Relaxed structures from a DFT study of Rh on Si's site in Si3N4 (P63/m)

They can include metastable forms and reference structures, such as a clean host or a free molecule. Learned potentials proposed many of the starting structures, and made any amorphous part.

A periodic cell (N96RhSi71, charge +1), relaxed in HSE06:
168
Lattice="0 -13.1593 0 11.3963 -6.5797 0 -3.7988 6.5797 11.6104" pbc="T T T"
N 8.614 -15.324 0.741
Si 5.384 -14.682 0.734
Si 10.014 -14.306 0.732
N 5.205 -12.953 0.731
N 1.372 -11.189 0.726
N 8.962 -11.19 0.733
Si -0.216 -10.486 0.724
Si 7.383 -10.481 0.72
N -0.011 -8.773 0.718
N 7.598 -8.769 0.725
N 4.816 -8.737 0.685
Si 1.573 -8.098 0.702
Si 9.19 -8.097 0.725
Si 6.226 -7.724 0.708
N 1.401 -6.377 0.72
N 9.007 -6.374 0.725
N 5.168 -4.606 0.72
Si 3.581 -3.908 0.724
N 1.02 -2.176 0.725
N 3.795 -2.193 0.732
Si 2.419 -1.153 0.723
Si 3.985 -9.232 2.107
N 2.402 -8.566 2.147
N 10.372 -17.56 2.174
Si 7.818 -15.829 2.187
N 6.225 -15.147 2.177
N 2.401 -13.365 2.179
N 9.989 -13.363 2.186
Si 5.183 -12.003 2.172
Si 2.207 -11.644 2.172
Si 9.793 -11.643 2.183
N 3.802 -10.956 2.204
N 6.569 -10.965 2.177
N 10.03 -8.55 2.173
N 6.23 -6.76 2.151
Si 1.373 -5.435 2.174
Si 8.975 -5.425 2.173
Si 6.011 -5.04 2.167
N -0.01 -4.395 2.184
N 2.774 -4.413 2.174
N 7.603 -4.379 2.18
Si 0.212 -2.684 2.169
N 4.828 -8.618 3.482
N 8.624 -15.329 3.636
Si 5.395 -14.718 3.625
Si 10.025 -14.309 3.634
N 5.257 -12.982 3.615
N 1.354 -11.207 3.621
N 8.939 -11.204 3.641
Si -0.226 -10.48 3.623
Si 7.38 -10.456 3.613
N 0.009 -8.773 3.632
N 7.621 -8.758 3.632
Si 1.603 -8.108 3.608
Si 9.216 -8.091 3.626
Si 6.284 -7.681 3.606
N 1.418 -6.388 3.626
N 9.01 -6.372 3.627
N 5.172 -4.612 3.625
Si 3.581 -3.922 3.626
N 1.022 -2.192 3.619
N 3.799 -2.205 3.63
Si 2.418 -1.177 3.614
Si 5.252 -12.114 5.081
Si 2.098 -11.709 5.077
N 3.783 -11.158 5.08
N 6.47 -10.867 5.08
Rh 4.177 -9.407 5.079
N 2.431 -8.588 5.079
N -1.401 -6.784 5.084
N 6.216 -6.772 5.079
Si 1.378 -5.441 5.079
Si 8.976 -5.424 5.078
Si -1.597 -5.065 5.081
Si 6.009 -5.047 5.08
N -0.005 -4.399 5.078
N 2.776 -4.417 5.079
N 7.602 -4.384 5.08
Si 0.221 -2.688 5.073
Si 7.821 -2.673 5.086
N -1.353 -1.967 5.075
N 6.228 -1.985 5.084
N 2.366 -0.241 5.076
N -1.02 2.177 5.079
N 8.624 -15.33 6.535
N 5.257 -12.982 6.548
N 1.354 -11.207 6.533
N 8.939 -11.204 6.521
Si -0.226 -10.48 6.535
Si 7.38 -10.456 6.547
N 0.009 -8.773 6.529
N 7.62 -8.758 6.523
Si 1.603 -8.108 6.55
Si 9.215 -8.09 6.524
Si -1.372 -7.73 6.534
N 1.418 -6.388 6.532
N 9.01 -6.372 6.528
N 5.172 -4.612 6.534
Si 3.582 -3.922 6.532
N 1.023 -2.192 6.527
N 3.8 -2.205 6.53
Si 5.396 -1.559 6.543
Si 2.419 -1.177 6.537
Si 6.283 -7.681 6.551
N 4.827 -8.618 6.676
Si 5.184 -12.004 7.991
N 3.803 -10.956 7.955
N 6.569 -10.966 7.983
N 2.402 -8.565 8.011
N -1.409 -6.784 7.983
N 6.229 -6.759 8.006
Si 1.373 -5.434 7.984
Si -1.604 -5.065 7.98
Si 6.011 -5.039 7.993
N -0.011 -4.395 7.973
N 2.774 -4.412 7.984
N 7.603 -4.379 7.981
Si 0.211 -2.683 7.974
Si 7.819 -2.67 7.988
N -1.368 -1.971 7.976
N 6.226 -1.987 7.992
N 2.403 -0.205 7.971
Si -2.422 1.155 7.983
Si 2.207 1.516 7.982
N -1.024 2.179 7.983
Si 3.985 -9.232 8.051
Si 7.383 -10.48 9.439
N -0.011 -8.773 9.442
N 7.596 -8.769 9.428
Si -1.384 -7.729 9.437
Si 6.224 -7.722 9.45
N 1.4 -6.376 9.439
N -2.434 -4.611 9.431
N 5.168 -4.605 9.44
Si 3.582 -3.907 9.434
N 1.021 -2.174 9.415
N 3.797 -2.193 9.431
Si -2.21 -1.516 9.422
Si 5.389 -1.523 9.438
Si 2.422 -1.152 9.426
N -2.39 0.206 9.43
N 5.207 0.205 9.432
N 1.372 1.971 9.427
Si -0.216 2.672 9.435
N -2.782 4.413 9.437
N 4.815 -8.737 9.473
Si 1.572 -8.098 9.455
Si 5.176 -12.005 10.886
N 3.798 -10.961 10.882
N 6.576 -10.985 10.885
Si 4.005 -9.246 10.912
N 2.419 -8.549 10.897
N -1.409 -6.78 10.887
N 6.192 -6.775 10.897
Si 1.375 -5.425 10.886
Si -1.595 -5.058 10.882
Si 6.005 -5.054 10.892
N -0.004 -4.382 10.887
N 2.775 -4.404 10.885
N 7.595 -4.383 10.886
Si 0.207 -2.668 10.856
Si 7.808 -2.67 10.885
N -1.379 -1.972 10.87
N 6.224 -1.968 10.887
N 2.396 -0.198 10.87
Si -2.424 1.154 10.881
Si 2.206 1.524 10.88
N -1.021 2.171 10.884

A periodic cell (N96RhSi71, net moment 1 μB), relaxed in HSE06:
168
Lattice="0 -13.1593 0 11.3963 -6.5797 0 -3.7988 6.5797 11.6104" pbc="T T T"
N 8.622 -15.33 0.727
Si 5.385 -14.679 0.723
Si 10.035 -14.328 0.725
N 5.189 -12.96 0.719
N 1.369 -11.195 0.724
N 8.978 -11.18 0.74
Si -0.219 -10.51 0.731
Si 7.384 -10.481 0.736
N 0.008 -8.797 0.732
N 4.826 -8.784 0.705
Si 1.603 -8.116 0.731
Si 9.183 -8.094 0.723
Si 6.176 -7.709 0.698
N 1.415 -6.389 0.724
N 8.979 -6.374 0.723
N 5.172 -4.517 0.69
Si 3.57 -3.883 0.712
N 1.038 -2.185 0.713
N 3.789 -2.175 0.726
Si 2.418 -1.138 0.722
N 7.582 -8.753 0.758
N 6.031 -6.661 2.039
N 10.366 -17.614 2.19
Si 7.815 -15.804 2.182
N 6.228 -15.111 2.177
N 2.379 -13.354 2.174
N 10.029 -13.386 2.17
Si 5.163 -12.019 2.172
Si 9.832 -11.672 2.17
Si 2.213 -11.629 2.173
N 3.802 -10.964 2.169
N 6.594 -11.044 2.171
Si 4.055 -9.246 2.187
N 2.451 -8.554 2.178
N 10.086 -8.513 2.155
Si 1.395 -5.442 2.177
Si 8.926 -5.428 2.167
Si 5.977 -4.973 2.157
N 0.014 -4.398 2.176
N 2.781 -4.401 2.172
N 7.591 -4.353 2.186
Si 0.25 -2.69 2.164
N 8.625 -15.309 3.631
Si 5.385 -14.677 3.629
Si 10.044 -14.317 3.633
N 5.192 -12.957 3.629
N 8.996 -11.315 3.632
N 1.376 -11.187 3.624
Si 7.411 -10.653 3.63
Si -0.214 -10.504 3.626
N 7.81 -8.989 3.624
N 0.014 -8.793 3.629
N 4.899 -8.817 3.629
Si 1.613 -8.116 3.629
Si 9.299 -8.14 3.627
Rh 6.534 -7.667 3.63
N 1.421 -6.388 3.629
N 8.815 -6.445 3.628
N 5.175 -4.528 3.63
Si 3.575 -3.887 3.629
N 1.037 -2.188 3.626
N 3.791 -2.176 3.628
Si 2.419 -1.138 3.625
Si 5.163 -12.018 5.085
Si 2.213 -11.629 5.076
N 3.802 -10.964 5.085
N 6.594 -11.043 5.089
Si 4.055 -9.245 5.071
N 2.452 -8.554 5.079
N -1.368 -6.806 5.096
Si 1.394 -5.442 5.081
Si 8.926 -5.428 5.089
Si -1.565 -5.093 5.094
Si 5.977 -4.971 5.104
N 0.014 -4.398 5.081
N 2.781 -4.401 5.086
N 7.591 -4.352 5.076
Si 0.249 -2.69 5.087
Si 7.815 -2.644 5.08
N 6.228 -1.951 5.082
N -1.312 -1.935 5.099
N 2.378 -0.195 5.075
N -1.031 2.125 5.063
N 6.028 -6.658 5.221
N 8.622 -15.328 6.536
N 5.19 -12.959 6.538
N 1.369 -11.194 6.523
N 8.977 -11.182 6.525
Si -0.219 -10.509 6.521
Si 7.384 -10.481 6.526
N 0.008 -8.796 6.526
N 7.581 -8.752 6.498
Si 1.604 -8.115 6.526
Si 9.182 -8.095 6.532
Si -1.361 -7.747 6.542
N 1.415 -6.388 6.534
N 8.979 -6.374 6.533
Si 3.57 -3.882 6.545
N 1.037 -2.186 6.537
N 3.789 -2.174 6.529
Si 5.384 -1.519 6.536
Si 2.416 -1.138 6.526
N 4.827 -8.784 6.552
Si 6.175 -7.708 6.56
N 5.173 -4.514 6.571
Si 5.174 -12.007 7.982
N 3.793 -10.973 7.99
N 6.579 -10.986 7.978
Si 4.009 -9.263 7.992
N 2.427 -8.555 7.986
N -1.403 -6.785 7.983
N 6.166 -6.77 8.015
Si 1.377 -5.432 7.982
Si -1.593 -5.061 7.981
Si 5.997 -5.042 7.996
N -0.003 -4.391 7.976
N 2.771 -4.402 7.992
N 7.593 -4.382 7.988
Si 0.21 -2.677 7.979
Si 7.806 -2.668 7.983
N -1.377 -1.97 7.978
N 6.226 -1.959 7.986
N 2.376 -0.199 7.975
Si -2.432 1.153 7.987
Si 2.201 1.523 7.977
N -1.026 2.165 7.975
Si 7.379 -10.487 9.433
N -0.004 -8.771 9.432
N 4.817 -8.759 9.443
N 7.591 -8.772 9.43
Si 1.59 -8.1 9.433
Si -1.382 -7.731 9.435
Si 6.211 -7.73 9.447
N 1.409 -6.377 9.433
N -2.432 -4.609 9.43
Si 3.58 -3.903 9.443
N 1.014 -2.179 9.427
N 3.792 -2.187 9.438
Si -2.212 -1.523 9.433
Si 5.385 -1.517 9.435
Si 2.408 -1.149 9.42
N -2.396 0.2 9.434
N 5.202 0.205 9.434
N 1.365 1.981 9.42
Si -0.219 2.675 9.425
N -2.783 4.408 9.433
N 5.167 -4.599 9.452
Si 5.165 -12.005 10.88
N 3.793 -10.963 10.887
N 6.574 -10.995 10.886
Si 4.007 -9.25 10.89
N 2.428 -8.539 10.885
N -1.419 -6.779 10.88
N 6.194 -6.784 10.898
Si 1.377 -5.429 10.884
Si -1.596 -5.058 10.88
Si 6.005 -5.059 10.895
N -0.005 -4.394 10.873
N 2.779 -4.405 10.895
N 7.596 -4.389 10.889
Si 0.209 -2.684 10.877
Si 7.81 -2.675 10.882
N -1.374 -1.978 10.88
N 6.223 -1.966 10.887
N 2.365 -0.191 10.854
Si -2.423 1.147 10.886
Si 2.197 1.537 10.874
N -1.029 2.176 10.876

A periodic cell (N96RhSi71, net moment 1 μB), relaxed in HSE06:
168
Lattice="0 -13.1593 0 11.3963 -6.5797 0 -3.7988 6.5797 11.6104" pbc="T T T"
Si 6.204 -7.742 0.628
N 8.618 -15.326 0.738
Si 5.385 -14.675 0.729
Si 10.025 -14.316 0.748
N 5.197 -12.953 0.727
N 1.371 -11.19 0.724
N 8.975 -11.183 0.744
Si -0.217 -10.5 0.731
Si 7.387 -10.485 0.73
N 0.001 -8.785 0.741
N 4.824 -8.781 0.69
N 7.601 -8.77 0.712
Si 1.594 -8.107 0.726
Si 9.19 -8.093 0.719
N 1.41 -6.381 0.724
N 8.999 -6.372 0.723
N 5.17 -4.54 0.687
Si 3.574 -3.887 0.713
N 1.033 -2.179 0.716
N 3.791 -2.177 0.728
Si 2.418 -1.14 0.721
N 6.146 -6.689 1.921
Si 6.002 -5.007 2.132
N 10.371 -17.595 2.187
Si 7.813 -15.803 2.189
N 6.225 -15.113 2.183
N 2.392 -13.353 2.173
N 10.009 -13.365 2.191
Si 5.168 -12.004 2.176
Si 2.214 -11.627 2.174
Si 9.82 -11.646 2.182
N 3.803 -10.951 2.176
N 6.583 -11.003 2.177
Si 4.037 -9.231 2.167
N 2.438 -8.546 2.173
N 10.07 -8.512 2.164
Si 1.389 -5.434 2.177
Si 8.939 -5.418 2.165
N 0.011 -4.388 2.178
N 2.788 -4.408 2.173
N 7.596 -4.35 2.184
Si 0.24 -2.678 2.167
N 8.623 -15.307 3.637
Si 5.387 -14.67 3.631
Si 10.037 -14.308 3.641
N 5.195 -12.949 3.63
N 1.375 -11.181 3.622
N 8.982 -11.22 3.636
Si 7.388 -10.55 3.632
Si -0.213 -10.493 3.627
N 7.732 -8.863 3.624
N 0.01 -8.78 3.634
N 4.826 -8.737 3.631
Si 1.607 -8.106 3.631
Si 9.267 -8.102 3.626
Rh 6.385 -7.573 3.632
N 1.417 -6.38 3.63
N 8.85 -6.4 3.629
N 5.183 -4.626 3.631
Si 3.595 -3.915 3.629
N 1.037 -2.18 3.622
N 3.804 -2.197 3.626
Si 2.431 -1.148 3.618
Si 5.169 -12.004 5.085
Si 2.214 -11.626 5.07
N 3.803 -10.951 5.08
N 6.582 -11.002 5.087
Si 4.036 -9.232 5.095
N 2.438 -8.546 5.089
N -1.388 -6.786 5.093
Si 1.389 -5.434 5.083
Si 8.94 -5.418 5.093
Si -1.578 -5.067 5.09
Si 6.002 -5.005 5.13
N 0.009 -4.389 5.077
N 2.788 -4.409 5.085
N 7.597 -4.349 5.084
Si 0.238 -2.679 5.077
Si 7.814 -2.642 5.084
N 6.225 -1.954 5.081
N -1.328 -1.934 5.088
N 2.391 -0.193 5.062
N -1.026 2.145 5.067
N 6.14 -6.687 5.341
N 8.619 -15.322 6.537
N 5.198 -12.953 6.533
N 1.37 -11.187 6.518
N 8.973 -11.186 6.53
Si -0.218 -10.497 6.523
Si 7.386 -10.485 6.535
N 0.001 -8.783 6.529
N 7.599 -8.77 6.544
Si 1.594 -8.106 6.536
Si 9.188 -8.092 6.533
Si -1.37 -7.734 6.541
N 1.408 -6.381 6.535
N 8.999 -6.371 6.535
Si 3.575 -3.888 6.545
N 1.032 -2.183 6.526
N 3.791 -2.177 6.522
Si 5.385 -1.516 6.534
Si 2.416 -1.142 6.508
N 4.824 -8.781 6.572
Si 6.202 -7.74 6.632
N 5.173 -4.536 6.576
N 2.376 -0.199 7.95
Si 5.174 -12.008 7.984
N 3.791 -10.975 7.994
N 6.577 -10.988 7.985
Si 4.004 -9.264 8.008
N 2.424 -8.552 7.993
N -1.405 -6.782 7.986
Si 1.376 -5.43 7.985
Si -1.593 -5.06 7.983
Si 6 -5.056 8.01
N -0.004 -4.39 7.973
N 2.773 -4.405 7.99
N 7.594 -4.385 7.988
Si 0.21 -2.678 7.97
Si 7.806 -2.671 7.982
N -1.373 -1.967 7.979
N 6.227 -1.959 7.982
Si -2.426 1.153 7.987
Si 2.199 1.522 7.971
N -1.025 2.173 7.976
N 6.174 -6.78 8.067
Si 7.38 -10.488 9.438
N -0.004 -8.769 9.436
N 7.592 -8.774 9.45
Si 1.588 -8.099 9.44
Si -1.382 -7.731 9.435
N 1.406 -6.376 9.436
N -2.432 -4.609 9.431
Si 3.582 -3.906 9.441
N 1.016 -2.187 9.414
N 3.794 -2.192 9.418
Si -2.212 -1.522 9.432
Si 5.386 -1.519 9.432
Si 2.41 -1.157 9.384
N -2.391 0.202 9.435
N 5.204 0.203 9.433
N 1.365 1.98 9.415
Si -0.218 2.677 9.426
N -2.78 4.406 9.431
N 4.815 -8.766 9.46
Si 6.21 -7.737 9.486
N 5.168 -4.6 9.46
N 2.373 -0.201 10.804
Si 5.17 -12.007 10.882
N 3.792 -10.969 10.893
N 6.574 -10.991 10.889
Si 4.004 -9.255 10.904
N 2.426 -8.54 10.892
N -1.418 -6.78 10.881
N 6.191 -6.781 10.923
Si 1.376 -5.428 10.886
Si -1.597 -5.059 10.881
Si 6.006 -5.057 10.903
N -0.007 -4.395 10.872
N 2.779 -4.409 10.892
N 7.597 -4.387 10.89
Si 0.205 -2.684 10.865
Si 7.811 -2.674 10.881
N -1.376 -1.975 10.879
N 6.229 -1.964 10.883
Si -2.422 1.15 10.885
Si 2.198 1.522 10.863
N -1.028 2.178 10.877

A periodic cell (N96RhSi71, charge -1, net moment 2 μB), relaxed in HSE06:
168
Lattice="0 -13.1593 0 11.3963 -6.5797 0 -3.7988 6.5797 11.6104" pbc="T T T"
N 4.874 -8.53 0.474
N 8.612 -15.309 0.741
Si 5.39 -14.71 0.726
Si 10.028 -14.31 0.732
N 5.264 -12.987 0.715
N 1.335 -11.229 0.723
N 8.93 -11.199 0.74
Si -0.222 -10.481 0.722
Si 7.358 -10.445 0.721
N -0.004 -8.774 0.71
N 7.631 -8.75 0.726
Si 1.614 -8.132 0.726
Si 9.215 -8.09 0.725
Si 6.276 -7.665 0.683
N 1.406 -6.395 0.717
N 9.028 -6.367 0.725
N 5.179 -4.617 0.718
Si 3.587 -3.931 0.724
N 1.023 -2.225 0.704
N 3.795 -2.213 0.726
Si 2.404 -1.189 0.715
Rh 4.216 -9.426 2.122
N 10.366 -17.547 2.177
Si 7.816 -15.828 2.186
N 6.218 -15.159 2.183
N 2.283 -13.454 2.172
N 9.994 -13.363 2.184
Si 5.171 -12.099 2.191
Si 2.116 -11.732 2.184
Si 9.789 -11.644 2.181
N 3.716 -11.266 2.242
N 6.446 -10.874 2.173
N 2.396 -8.61 2.164
N 10.057 -8.54 2.171
N 6.25 -6.764 2.179
Si 1.376 -5.459 2.175
Si 8.979 -5.421 2.177
Si 6.017 -5.06 2.178
N -0.009 -4.41 2.173
N 2.779 -4.43 2.176
N 7.605 -4.377 2.181
Si 0.223 -2.7 2.168
N 8.616 -15.314 3.634
Si 5.395 -14.718 3.644
Si 10.032 -14.312 3.634
N 1.325 -11.235 3.638
N 8.926 -11.201 3.618
Si -0.225 -10.48 3.635
Si 7.351 -10.44 3.635
N 0.003 -8.774 3.642
N 7.637 -8.75 3.618
Si 1.626 -8.137 3.615
Si 9.217 -8.09 3.619
N 1.41 -6.398 3.63
N 9.032 -6.367 3.627
N 5.178 -4.615 3.635
Si 3.585 -3.931 3.629
N 1.023 -2.228 3.63
N 3.798 -2.214 3.631
Si 2.405 -1.192 3.629
N 5.287 -12.998 3.657
Si 6.263 -7.689 3.667
N 4.915 -8.631 3.866
Si 5.182 -12.007 5.085
Si 2.217 -11.638 5.066
N 3.808 -10.962 5.097
N 6.578 -10.981 5.086
Si 4.027 -9.225 5.127
N 2.411 -8.577 5.102
N -1.414 -6.783 5.084
N 6.293 -6.729 5.125
Si 1.369 -5.448 5.076
Si 8.975 -5.423 5.081
Si -1.616 -5.064 5.074
Si 6.026 -5.036 5.095
N -0.018 -4.407 5.074
N 2.774 -4.423 5.082
N 7.613 -4.365 5.079
Si 0.207 -2.697 5.071
Si 7.822 -2.661 5.086
N -1.364 -1.971 5.074
N 6.222 -2 5.097
N 2.4 -0.212 5.061
N -1.034 2.19 5.088
N 8.615 -15.316 6.538
N 5.213 -12.959 6.536
N 1.371 -11.194 6.522
N 8.962 -11.189 6.533
Si -0.212 -10.487 6.531
Si 7.379 -10.478 6.533
N -0.007 -8.773 6.546
N 7.593 -8.768 6.526
Si 1.586 -8.107 6.536
Si 9.182 -8.098 6.517
Si -1.376 -7.726 6.538
Si 6.216 -7.718 6.541
N 1.4 -6.381 6.538
N 9.019 -6.373 6.528
N 5.171 -4.6 6.54
Si 3.581 -3.912 6.53
N 1.021 -2.18 6.504
N 3.794 -2.197 6.528
Si 5.386 -1.525 6.537
Si 2.419 -1.152 6.515
N 4.81 -8.727 6.6
Si 0.207 -2.664 7.95
Si 5.178 -12.004 7.984
N 3.8 -10.96 7.999
N 6.579 -10.985 7.984
Si 4.004 -9.241 8.017
N 2.412 -8.552 7.998
N -1.408 -6.778 7.988
N 6.199 -6.771 7.999
Si 1.373 -5.428 7.985
Si -1.594 -5.053 7.985
Si 6.007 -5.054 7.99
N -0.003 -4.382 7.977
N 2.777 -4.411 7.982
N 7.599 -4.382 7.979
Si 7.809 -2.669 7.981
N -1.385 -1.976 7.962
N 6.223 -1.972 7.987
N 2.401 -0.196 7.955
Si -2.42 1.152 7.979
Si 2.21 1.525 7.972
N -1.02 2.173 7.983
Si 7.384 -10.486 9.435
N -0.008 -8.772 9.443
N 7.585 -8.772 9.419
Si 1.582 -8.099 9.442
Si -1.381 -7.728 9.438
Si 6.217 -7.724 9.441
N 1.404 -6.372 9.441
N -2.426 -4.612 9.44
N 5.163 -4.607 9.44
Si 3.58 -3.899 9.431
N 3.799 -2.189 9.425
N 1.015 -2.144 9.364
Si -2.221 -1.526 9.417
Si 5.388 -1.516 9.435
Si 2.426 -1.135 9.416
N -2.396 0.2 9.424
N 5.224 0.208 9.432
N 1.372 1.979 9.423
Si -0.216 2.671 9.433
N -2.779 4.403 9.431
N 4.81 -8.73 9.458
Si 0.216 -2.621 10.832
N 2.519 -0.14 10.827
Si 5.175 -12.001 10.882
N 6.569 -10.976 10.88
N 3.816 -10.938 10.895
Si 4.018 -9.233 10.902
N 2.419 -8.569 10.885
N -1.401 -6.785 10.893
N 6.184 -6.78 10.895
Si 1.379 -5.419 10.894
Si -1.582 -5.05 10.9
Si 5.985 -5.063 10.895
N 0.011 -4.364 10.9
N 2.775 -4.393 10.882
N 7.582 -4.403 10.88
Si 7.805 -2.695 10.871
N -1.403 -1.997 10.85
N 6.234 -1.97 10.879
Si -2.428 1.135 10.884
Si 2.231 1.55 10.868
N -1.025 2.16 10.881

A periodic cell (N96RhSi71, charge +1), relaxed in DD-r2SCAN (24.8% exact exchange):
168
Lattice="0 -13.1054 0 11.3496 -6.5527 0 -3.7832 6.5527 11.5686" pbc="T T T"
N 8.577 -15.262 0.738
Si 5.362 -14.618 0.731
Si 9.972 -14.249 0.73
N 5.184 -12.897 0.728
N 1.369 -11.144 0.724
N 8.928 -11.144 0.73
Si -0.211 -10.442 0.722
Si 7.356 -10.437 0.717
N -0.01 -8.736 0.716
N 4.795 -8.702 0.683
N 7.567 -8.732 0.722
Si 1.567 -8.061 0.7
Si 9.152 -8.06 0.723
Si 6.199 -7.693 0.705
N 1.396 -6.347 0.717
N 8.97 -6.344 0.722
N 5.15 -4.587 0.717
Si 3.57 -3.892 0.721
N 1.015 -2.167 0.723
N 3.78 -2.183 0.729
Si 2.407 -1.15 0.72
Si 3.966 -9.194 2.098
N 2.391 -8.529 2.139
N 6.204 -6.734 2.143
N 10.332 -17.486 2.167
Si 7.783 -15.763 2.179
N 6.198 -15.083 2.169
N 2.392 -13.312 2.172
N 9.948 -13.309 2.178
Si 5.165 -11.951 2.164
Si 2.199 -11.598 2.164
Si 9.754 -11.597 2.175
N 3.787 -10.91 2.197
N 6.544 -10.918 2.169
N 9.987 -8.513 2.166
Si 1.37 -5.409 2.166
Si 8.941 -5.4 2.166
Si 5.988 -5.021 2.159
N -0.01 -4.377 2.177
N 2.765 -4.393 2.167
N 7.573 -4.361 2.172
Si 0.209 -2.671 2.162
N 4.809 -8.586 3.467
N 8.587 -15.267 3.624
Si 5.373 -14.654 3.612
Si 9.982 -14.252 3.621
N 5.236 -12.925 3.603
N 1.351 -11.161 3.609
N 8.904 -11.158 3.628
Si -0.222 -10.437 3.61
Si 7.352 -10.413 3.6
N 0.01 -8.736 3.619
N 7.591 -8.721 3.619
Si 1.597 -8.072 3.596
Si 9.178 -8.054 3.613
Si 6.257 -7.65 3.593
N 1.413 -6.359 3.613
N 8.974 -6.343 3.614
N 5.154 -4.594 3.612
Si 3.57 -3.906 3.613
N 1.017 -2.183 3.607
N 3.784 -2.195 3.617
Si 2.407 -1.173 3.601
Si 5.233 -12.062 5.063
Si 2.091 -11.663 5.059
N 3.768 -11.113 5.062
N 6.444 -10.819 5.062
Rh 4.163 -9.368 5.061
N 2.421 -8.55 5.061
N -1.395 -6.758 5.066
N 6.189 -6.747 5.061
Si 1.374 -5.416 5.061
Si 8.942 -5.399 5.06
Si -1.589 -5.046 5.063
Si 5.986 -5.028 5.062
N -0.004 -4.381 5.06
N 2.768 -4.397 5.061
N 7.571 -4.365 5.062
Si 0.218 -2.676 5.055
Si 7.787 -2.662 5.067
N -1.349 -1.957 5.057
N 6.201 -1.976 5.066
N 2.358 -0.241 5.058
N -1.013 2.171 5.06
N 8.587 -15.268 6.512
N 5.237 -12.926 6.524
N 1.351 -11.161 6.509
N 8.904 -11.158 6.498
Si -0.222 -10.437 6.511
Si 7.352 -10.413 6.523
N 0.01 -8.736 6.505
N 7.59 -8.721 6.5
Si 1.597 -8.072 6.526
Si 9.177 -8.054 6.501
Si -1.368 -7.7 6.511
Si 6.257 -7.65 6.529
N 1.412 -6.358 6.509
N 8.974 -6.343 6.505
N 5.154 -4.594 6.511
Si 3.57 -3.906 6.509
N 1.017 -2.183 6.503
N 3.785 -2.196 6.507
Si 5.374 -1.549 6.52
Si 2.408 -1.173 6.513
N 4.809 -8.586 6.655
N 3.788 -10.911 7.926
N -0.01 -4.377 7.944
Si 0.208 -2.671 7.945
N -1.364 -1.961 7.947
N 2.394 -0.206 7.942
Si 5.165 -11.952 7.962
N 6.545 -10.919 7.955
Si 3.966 -9.194 8.024
N 2.391 -8.528 7.982
N -1.402 -6.758 7.954
N 6.203 -6.733 7.978
Si 1.37 -5.409 7.955
Si -1.596 -5.046 7.951
Si 5.988 -5.02 7.965
N 2.765 -4.392 7.955
N 7.573 -4.361 7.952
Si 7.784 -2.658 7.959
N 6.199 -1.977 7.964
Si -2.409 1.153 7.954
Si 2.199 1.508 7.953
N -1.017 2.172 7.954
Si 7.356 -10.437 9.405
N -0.011 -8.736 9.408
N 4.794 -8.702 9.439
N 7.565 -8.732 9.394
Si 1.565 -8.062 9.421
Si -1.38 -7.698 9.403
Si 6.197 -7.692 9.416
N 1.394 -6.347 9.405
N -2.421 -4.592 9.397
N 5.149 -4.587 9.406
Si 3.57 -3.891 9.4
N 1.015 -2.165 9.381
N 3.782 -2.183 9.397
Si -2.201 -1.506 9.388
Si 5.366 -1.514 9.404
Si 2.411 -1.149 9.392
N -2.38 0.208 9.396
N 5.186 0.208 9.399
N 1.369 1.963 9.393
Si -0.212 2.662 9.401
N -2.772 4.394 9.404
Si 5.157 -11.953 10.847
N 3.783 -10.916 10.843
N 6.552 -10.938 10.846
N -1.403 -6.754 10.848
Si 1.371 -5.399 10.847
Si -1.587 -5.039 10.843
N -0.004 -4.364 10.847
N 2.766 -4.384 10.846
N 7.565 -4.364 10.846
Si 0.204 -2.656 10.817
Si 7.774 -2.658 10.846
N -1.375 -1.961 10.831
N 6.197 -1.958 10.848
N 2.386 -0.199 10.831
Si -2.412 1.152 10.842
Si 2.199 1.516 10.841
N -1.014 2.164 10.844
Si 3.986 -9.207 10.874
N 2.407 -8.512 10.858
N 6.168 -6.749 10.858
Si 5.982 -5.035 10.853
